Relaxed structures from a DFT study of NMe3 adsorbed on Si(100)-(2×1), with one OH and one H on each dimer, and every OH on the same side of the row

They can include metastable forms and reference structures, such as a clean host or a free molecule. Learned potentials proposed many of the starting structures, and made any amorphous part.

A slab (C3H33NO4Si56), relaxed in r2SCAN+rVV10 with the first 32 atoms held:
97
Lattice="10.8715 0 0 0 10.8715 0 0 0 32" pbc="T T F"
H 0.806 0.806 5.006
H 6.239 0.804 5
H 1.912 1.912 5.006
H 7.35 1.914 5
H 3.524 3.524 5.006
H 8.957 3.522 5
H 4.63 4.63 5.006
H 10.068 4.632 5
H 0.804 6.239 5
H 6.242 6.242 5.006
H 7.348 7.348 5.006
H 1.914 7.35 5
H 3.522 8.957 5
H 8.959 8.959 5.006
H 4.632 10.068 5
H 10.066 10.066 5.006
Si 0 0 5.928
Si 5.436 0 5.928
Si 2.718 2.718 5.928
Si 8.154 2.718 5.928
Si 0 5.436 5.928
Si 5.436 5.436 5.928
Si 2.718 8.154 5.928
Si 8.154 8.154 5.928
Si 4.077 1.359 7.287
Si 9.513 1.359 7.287
Si 1.359 4.077 7.287
Si 6.795 4.077 7.287
Si 4.077 6.795 7.287
Si 9.513 6.795 7.287
Si 1.359 9.513 7.287
Si 6.795 9.513 7.287
Si 8.133 0.025 8.643
Si 5.463 2.706 8.644
Si 10.847 2.739 8.644
Si 8.165 5.411 8.644
Si 2.698 5.461 8.644
Si 0.031 8.138 8.643
Si 5.409 8.176 8.645
Si 2.734 10.841 8.642
Si 1.35 1.346 9.918
Si 4.089 4.092 9.925
Si 6.773 6.782 9.927
Si 9.526 9.525 9.919
Si 6.8 1.367 10.077
Si 9.504 4.074 10.075
Si 1.371 6.805 10.081
Si 4.067 9.505 10.083
Si 2.749 2.686 11.2
Si 8.182 8.124 11.197
Si 10.866 0.009 11.275
Si 5.415 5.451 11.294
Si 0.009 5.431 11.447
Si 5.433 0.003 11.453
Si 8.154 2.719 11.492
Si 2.729 8.145 11.513
Si 1.456 3.988 12.63
Si 6.877 9.423 12.632
Si 4.018 1.423 12.724
Si 6.717 4.14 12.743
Si 9.453 6.846 12.705
Si 1.293 9.584 12.747
Si 9.577 1.309 12.783
Si 4.128 6.727 12.837
Si 2.216 0.519 13.94
Si 0.536 2.266 13.942
Si 7.666 5.933 13.932
Si 5.997 7.682 13.945
Si 10.344 8.654 13.916
Si 8.613 10.339 13.912
Si 4.918 3.22 13.953
Si 3.148 4.885 13.995
H 2.592 0.174 15.346
H 5.291 2.824 15.346
H 8.047 5.591 15.337
H 10.64 8.281 15.335
O 7.973 10.594 15.442
O 0.188 2.812 15.473
O 2.48 5.066 15.478
O 5.724 8.237 15.496
H 0.775 3.533 15.746
H 6.298 8.975 15.743
H 8.488 0.271 16.04
H 2.655 5.866 16.12
H 1.795 8.424 16.086
H 3.569 8.51 16.171
C 2.661 8.307 16.736
N 2.703 6.938 17.248
H 0.622 6.765 17.372
H 4.783 6.943 17.444
H 2.582 9.038 17.556
C 1.496 6.629 18.01
C 3.906 6.711 18.046
H 1.53 5.59 18.34
H 3.944 5.665 18.352
H 1.398 7.28 18.89
H 3.915 7.343 18.946

A slab (C3H33NO4Si56), relaxed in r2SCAN+rVV10 with the first 32 atoms held:
97
Lattice="10.8715 0 0 0 10.8715 0 0 0 32" pbc="T T F"
H 0.806 0.806 5.006
H 6.239 0.804 5
H 1.912 1.912 5.006
H 7.35 1.914 5
H 3.524 3.524 5.006
H 8.957 3.522 5
H 4.63 4.63 5.006
H 10.068 4.632 5
H 0.804 6.239 5
H 6.242 6.242 5.006
H 7.348 7.348 5.006
H 1.914 7.35 5
H 3.522 8.957 5
H 8.959 8.959 5.006
H 4.632 10.068 5
H 10.066 10.066 5.006
Si 0 0 5.928
Si 5.436 0 5.928
Si 2.718 2.718 5.928
Si 8.154 2.718 5.928
Si 0 5.436 5.928
Si 5.436 5.436 5.928
Si 2.718 8.154 5.928
Si 8.154 8.154 5.928
Si 4.077 1.359 7.287
Si 9.513 1.359 7.287
Si 1.359 4.077 7.287
Si 6.795 4.077 7.287
Si 4.077 6.795 7.287
Si 9.513 6.795 7.287
Si 1.359 9.513 7.287
Si 6.795 9.513 7.287
Si 8.133 0.025 8.643
Si 5.463 2.705 8.644
Si 10.847 2.739 8.644
Si 8.165 5.411 8.645
Si 2.698 5.461 8.644
Si 0.03 8.138 8.643
Si 5.41 8.176 8.645
Si 2.735 10.841 8.642
Si 1.35 1.346 9.918
Si 4.089 4.091 9.925
Si 6.774 6.783 9.928
Si 9.525 9.525 9.92
Si 6.8 1.367 10.078
Si 9.504 4.074 10.075
Si 1.37 6.805 10.081
Si 4.068 9.505 10.083
Si 2.749 2.685 11.199
Si 8.182 8.125 11.201
Si 10.865 0.009 11.275
Si 5.414 5.45 11.294
Si 0.008 5.431 11.447
Si 5.434 0.003 11.455
Si 8.154 2.719 11.494
Si 2.728 8.146 11.511
Si 1.455 3.987 12.628
Si 6.878 9.424 12.637
Si 4.018 1.424 12.725
Si 6.717 4.141 12.744
Si 9.454 6.846 12.709
Si 1.293 9.585 12.745
Si 9.578 1.309 12.784
Si 4.127 6.728 12.834
Si 2.215 0.52 13.94
Si 0.536 2.267 13.942
Si 7.664 5.935 13.934
Si 5.992 7.681 13.946
Si 10.35 8.653 13.92
Si 8.616 10.338 13.917
Si 4.917 3.223 13.953
Si 3.146 4.887 13.993
H 2.587 0.172 15.347
H 5.289 2.828 15.347
H 8.044 5.591 15.339
H 10.657 8.282 15.337
O 7.978 10.597 15.446
O 0.19 2.816 15.473
O 2.472 5.068 15.475
O 5.706 8.232 15.497
H 0.777 3.538 15.743
H 6.277 8.97 15.75
H 8.495 0.275 16.042
H 2.64 5.864 16.119
H 1.784 8.463 16.211
H 3.562 8.512 16.245
C 2.667 8.302 16.828
N 2.696 6.911 17.279
H 0.615 6.764 17.43
H 4.778 6.878 17.443
H 2.629 8.998 17.68
C 1.496 6.587 18.047
C 3.906 6.632 18.048
H 1.519 5.534 18.331
H 3.935 5.572 18.304
H 1.423 7.199 18.958
H 3.937 7.221 18.976

A slab (C3H33NO4Si56), relaxed in r2SCAN+rVV10 with the first 32 atoms held:
97
Lattice="10.8715 0 0 0 10.8715 0 0 0 32" pbc="T T F"
H 0.806 0.806 5.006
H 6.239 0.804 5
H 1.912 1.912 5.006
H 7.35 1.914 5
H 3.524 3.524 5.006
H 8.957 3.522 5
H 4.63 4.63 5.006
H 10.068 4.632 5
H 0.804 6.239 5
H 6.242 6.242 5.006
H 7.348 7.348 5.006
H 1.914 7.35 5
H 3.522 8.957 5
H 8.959 8.959 5.006
H 4.632 10.068 5
H 10.066 10.066 5.006
Si 0 0 5.928
Si 5.436 0 5.928
Si 2.718 2.718 5.928
Si 8.154 2.718 5.928
Si 0 5.436 5.928
Si 5.436 5.436 5.928
Si 2.718 8.154 5.928
Si 8.154 8.154 5.928
Si 4.077 1.359 7.287
Si 9.513 1.359 7.287
Si 1.359 4.077 7.287
Si 6.795 4.077 7.287
Si 4.077 6.795 7.287
Si 9.513 6.795 7.287
Si 1.359 9.513 7.287
Si 6.795 9.513 7.287
Si 8.133 0.025 8.644
Si 5.463 2.704 8.643
Si 10.847 2.74 8.643
Si 8.168 5.41 8.645
Si 2.697 5.46 8.645
Si 0.029 8.138 8.643
Si 5.413 8.174 8.645
Si 2.736 10.841 8.643
Si 1.35 1.347 9.916
Si 4.088 4.089 9.923
Si 6.78 6.784 9.929
Si 9.523 9.523 9.921
Si 6.802 1.368 10.078
Si 9.506 4.073 10.078
Si 1.366 6.803 10.081
Si 4.071 9.502 10.081
Si 2.747 2.687 11.201
Si 8.184 8.125 11.209
Si 10.867 0.008 11.271
Si 5.42 5.446 11.286
Si 8.159 2.717 11.496
Si 0.004 5.433 11.456
Si 2.728 8.143 11.504
Si 5.439 10.87 11.452
Si 1.449 3.984 12.639
Si 6.88 9.424 12.647
Si 4.017 1.415 12.715
Si 6.726 4.146 12.744
Si 9.455 6.851 12.724
Si 1.294 9.582 12.736
Si 9.58 1.301 12.784
Si 4.124 6.717 12.816
Si 2.221 0.508 13.937
Si 0.539 2.253 13.945
Si 4.928 3.207 13.935
Si 7.654 5.947 13.943
Si 5.963 7.689 13.942
Si 10.37 8.651 13.937
Si 8.626 10.331 13.927
Si 3.161 4.87 13.982
H 2.6 0.15 15.339
H 5.293 2.797 15.329
H 8.036 5.59 15.345
H 10.718 8.287 15.345
O 0.189 2.794 15.479
O 2.514 5.062 15.48
O 5.608 8.248 15.477
O 7.991 10.607 15.454
H 0.763 3.526 15.748
H 6.166 8.988 15.751
H 8.531 0.259 16.053
H 3.128 5.295 16.272
H 5.719 6.27 16.814
H 5.637 4.519 17.109
H 3.891 7.661 17.322
C 5.367 5.5 17.499
N 3.915 5.596 17.631
C 3.515 6.938 18.045
H 2.427 6.998 18.076
H 3.688 3.593 18.188
C 3.406 4.583 18.549
H 5.867 5.641 18.47
H 2.317 4.642 18.589
H 3.913 7.187 19.041
H 3.806 4.718 19.564

A slab (C3H33NO4Si56), relaxed in r2SCAN+rVV10 with the first 32 atoms held:
97
Lattice="10.8715 0 0 0 10.8715 0 0 0 32" pbc="T T F"
H 0.806 0.806 5.006
H 6.239 0.804 5
H 1.912 1.912 5.006
H 7.35 1.914 5
H 3.524 3.524 5.006
H 8.957 3.522 5
H 4.63 4.63 5.006
H 10.068 4.632 5
H 0.804 6.239 5
H 6.242 6.242 5.006
H 7.348 7.348 5.006
H 1.914 7.35 5
H 3.522 8.957 5
H 8.959 8.959 5.006
H 4.632 10.068 5
H 10.066 10.066 5.006
Si 0 0 5.928
Si 5.436 0 5.928
Si 2.718 2.718 5.928
Si 8.154 2.718 5.928
Si 0 5.436 5.928
Si 5.436 5.436 5.928
Si 2.718 8.154 5.928
Si 8.154 8.154 5.928
Si 4.077 1.359 7.287
Si 9.513 1.359 7.287
Si 1.359 4.077 7.287
Si 6.795 4.077 7.287
Si 4.077 6.795 7.287
Si 9.513 6.795 7.287
Si 1.359 9.513 7.287
Si 6.795 9.513 7.287
Si 8.129 0.022 8.643
Si 5.449 2.693 8.645
Si 10.851 2.743 8.645
Si 8.182 5.42 8.643
Si 2.694 5.456 8.645
Si 0.018 8.123 8.642
Si 5.415 8.178 8.644
Si 2.745 10.857 8.643
Si 1.371 1.372 9.923
Si 4.061 4.066 9.93
Si 6.805 6.806 9.922
Si 9.503 9.501 9.915
Si 6.786 1.356 10.077
Si 9.52 4.085 10.08
Si 1.353 6.785 10.081
Si 4.083 9.521 10.079
Si 5.465 5.408 11.211
Si 0.029 10.84 11.199
Si 2.7 2.729 11.287
Si 8.149 8.162 11.27
Si 5.439 0 11.496
Si 8.156 2.716 11.454
Si 0.009 5.426 11.504
Si 2.72 8.153 11.454
Si 9.6 1.265 12.633
Si 4.16 6.707 12.649
Si 4.005 1.428 12.745
Si 6.736 4.134 12.724
Si 9.447 6.865 12.736
Si 1.298 9.571 12.716
Si 1.404 4 12.817
Si 6.861 9.455 12.783
Si 2.204 0.495 13.938
Si 4.935 3.229 13.943
Si 3.245 4.97 13.943
Si 7.651 5.934 13.937
Si 5.907 7.615 13.928
Si 10.373 8.664 13.937
Si 8.691 10.409 13.943
Si 0.433 2.155 13.98
H 2.567 0.09 15.334
H 5.312 2.877 15.347
H 8 5.571 15.345
H 10.751 8.306 15.34
O 8.342 0.083 15.476
O 10.642 2.345 15.47
O 2.897 5.521 15.482
O 5.276 7.894 15.455
H 8.916 0.819 15.738
H 3.459 6.256 15.759
H 5.815 8.425 16.049
H 0.366 2.596 16.273
H 2.962 3.473 16.816
H 2.789 1.745 17.198
H 1.196 4.977 17.226
C 2.562 2.758 17.534
N 1.115 2.928 17.631
C 0.769 4.307 17.972
H 10.555 4.417 17.97
H 0.772 0.967 18.271
H 3.052 2.925 18.505
C 0.537 1.985 18.582
H 10.325 2.103 18.599
H 1.151 4.583 18.965
H 0.926 2.144 19.599
